Relaxed point defects in NiGaSn (F-43m)

Each is one defect in a periodic cell, named by the atoms that it adds and removes. Nearby atoms may have rearranged, and its site needn't be the most stable one. Unless it was free, the lattice is the bulk crystal's, which may come from another functional.

One Ga vacancy (Ga15Ni16Sn16), relaxed in r2SCAN:
47
Lattice="-5.9095 5.9095 -5.9095 5.9095 5.9095 -5.9095 5.9095 -5.9095 -5.9095" pbc="T T T"
Sn 4.493 4.493 -13.357
Ga 4.438 1.512 -13.302
Ga 1.512 4.438 -13.302
Sn 1.477 1.477 -13.142
Ni 3.051 3.051 -11.915
Ni 5.894 0.033 -11.786
Ni 8.88 2.922 -11.786
Ni 0.033 5.894 -11.786
Ni 2.922 8.88 -11.786
Ga 4.438 4.438 -10.377
Ga 4.438 -1.483 -10.307
Sn 1.477 -1.323 -10.342
Sn -1.323 1.477 -10.342
Sn 4.278 1.477 -10.342
Ga 7.387 1.477 -10.342
Sn 1.477 4.278 -10.342
Ga -1.483 4.438 -10.307
Ga 1.477 7.387 -10.342
Ni 8.88 0.033 -8.897
Ni 5.894 2.922 -8.897
Ni 2.922 5.894 -8.897
Ni 0.033 8.88 -8.897
Ni 3.051 -0.096 -8.768
Ni -0.096 3.051 -8.768
Sn 1.477 1.477 -7.541
Ga 1.512 -1.483 -7.381
Ga 4.438 1.442 -7.381
Ga -1.483 1.512 -7.381
Sn 7.387 1.477 -7.387
Ga 1.442 4.438 -7.381
Sn 4.371 4.371 -7.448
Ga 7.352 4.426 -7.393
Sn 1.477 7.387 -7.387
Ga 4.426 7.352 -7.393
Sn 4.493 -1.538 -7.326
Sn -1.538 4.493 -7.326
Ni 5.813 5.813 -6.006
Ni 0.033 0.033 -5.925
Ni 2.922 2.922 -5.925
Ga 4.426 4.426 -4.467
Sn 1.477 -1.477 -4.432
Sn -1.477 1.477 -4.432
Ga 1.477 1.477 -4.432
Sn 4.432 1.477 -4.432
Sn 1.477 4.432 -4.432
Ni 2.922 0.033 -2.939
Ni 0.033 2.922 -2.939

One Sn vacancy (Ga16Ni16Sn15), relaxed in r2SCAN:
47
Lattice="-5.9095 5.9095 -5.9095 5.9095 5.9095 -5.9095 5.9095 -5.9095 -5.9095" pbc="T T T"
Ni 5.939 2.935 -14.747
Ga 4.427 1.485 -13.271
Sn 4.431 4.432 -13.296
Ga 7.385 4.432 -13.296
Ga 4.427 7.379 -13.321
Ni 8.832 2.941 -11.842
Ni 2.922 2.978 -11.806
Ni 0.029 5.882 -11.799
Ni 5.811 0.089 -11.73
Sn 10.287 1.416 -10.402
Ga 4.427 -1.453 -10.334
Ga 1.442 1.47 -10.349
Sn 4.378 1.538 -10.28
Ga 7.351 1.485 -10.334
Sn 7.379 4.432 -10.336
Ga 4.435 4.45 -10.282
Sn -1.434 7.357 -10.311
Ga 1.512 7.372 -10.326
Sn 1.47 10.341 -10.346
Sn 1.483 4.431 -10.192
Ni -0.099 2.865 -8.953
Ni 5.939 -2.928 -8.883
Ni 8.832 -0.024 -8.877
Ni -2.943 5.9 -8.855
Ni 3.08 5.929 -8.883
Ni 2.922 0.013 -8.84
Ni 5.872 3.011 -8.808
Sn 4.431 -1.478 -7.386
Ga 7.385 -1.478 -7.386
Ga 4.435 1.537 -7.368
Sn 7.379 1.482 -7.386
Sn 1.483 1.626 -7.387
Sn -1.374 4.432 -7.386
Ga 4.389 4.432 -7.386
Ga 7.364 4.432 -7.386
Sn 1.483 7.237 -7.385
Ga 4.435 7.327 -7.405
Ni 5.872 5.853 -5.965
Ni 0.029 0.019 -5.936
Ni 3.08 2.935 -5.89
Ni -2.943 2.964 -5.918
Sn 1.483 4.433 -4.581
Sn -1.434 1.507 -4.462
Ga 4.435 4.413 -4.491
Ga 4.427 -1.503 -4.439
Ga 1.512 1.492 -4.446
Sn 1.47 1.472 -1.477
